Relaxed surfaces of Zr3Sn (Cmcm)

Miller indices refer to the conventional cell with roughly a = 4.3 Å, b = 20.3 Å, c = 4.3 Å. A slab's termination, or an adsorbate's site, needn't be the most stable one. Unless it was free, the lattice is the bulk crystal's, which may come from another functional.

A (010) slab (2 Sn and 6 Zr atoms), relaxed in RPBE:
8
Lattice="4.2558 0 0 0 4.2186 0 0 0 23.2845" pbc="T T F"
Zr 1.064 0 7.941
Sn 3.192 2.109 7.941
Zr 3.192 0 10.291
Zr 1.064 2.109 10.426
Zr 3.192 2.109 12.859
Zr 1.064 0 12.994
Zr 3.192 0 15.344
Sn 1.064 2.109 15.343

A (010) slab with H added as an adsorbate (1 H, 4 Sn and 12 Zr atoms), relaxed in RPBE with the first 8 atoms held:
17
Lattice="4.2558 4.2186 0 -4.2558 4.2186 0 0 0 23.2845" pbc="T T F"
Sn -1.064 2.109 6.691
Zr -3.192 4.219 6.691
Zr 1.064 4.219 6.691
Sn -1.064 6.328 6.691
Zr -1.064 4.219 9.041
Zr 3.192 4.219 9.041
Zr 1.064 2.109 9.176
Zr 1.064 6.328 9.176
Zr -1.07 2.004 11.574
Zr -1.07 6.434 11.574
Zr -3.11 4.219 11.684
Zr 0.973 4.219 11.762
Sn 1.023 2.091 14.029
Sn 1.023 6.346 14.029
Zr 3.149 4.219 14.148
Zr -1.096 4.219 14.41
H -0.007 4.219 15.955

A (010) slab with H added as an adsorbate (1 H, 4 Sn and 12 Zr atoms), relaxed in RPBE with the first 8 atoms held:
17
Lattice="4.2558 4.2186 0 -4.2558 4.2186 0 0 0 23.2845" pbc="T T F"
Sn -1.064 2.109 6.691
Zr -3.192 4.219 6.691
Zr 1.064 4.219 6.691
Sn -1.064 6.328 6.691
Zr -1.064 4.219 9.041
Zr 3.192 4.219 9.041
Zr 1.064 2.109 9.176
Zr 1.064 6.328 9.176
Zr -1.064 6.328 11.55
Zr -1.064 2.109 11.776
Zr -3.192 4.219 11.822
Zr 1.064 4.219 11.822
H -1.064 2.109 13.802
Sn 1.313 2.109 14.121
Sn 0.815 6.328 14.121
Zr -1.064 4.026 14.184
Zr 3.192 4.411 14.184
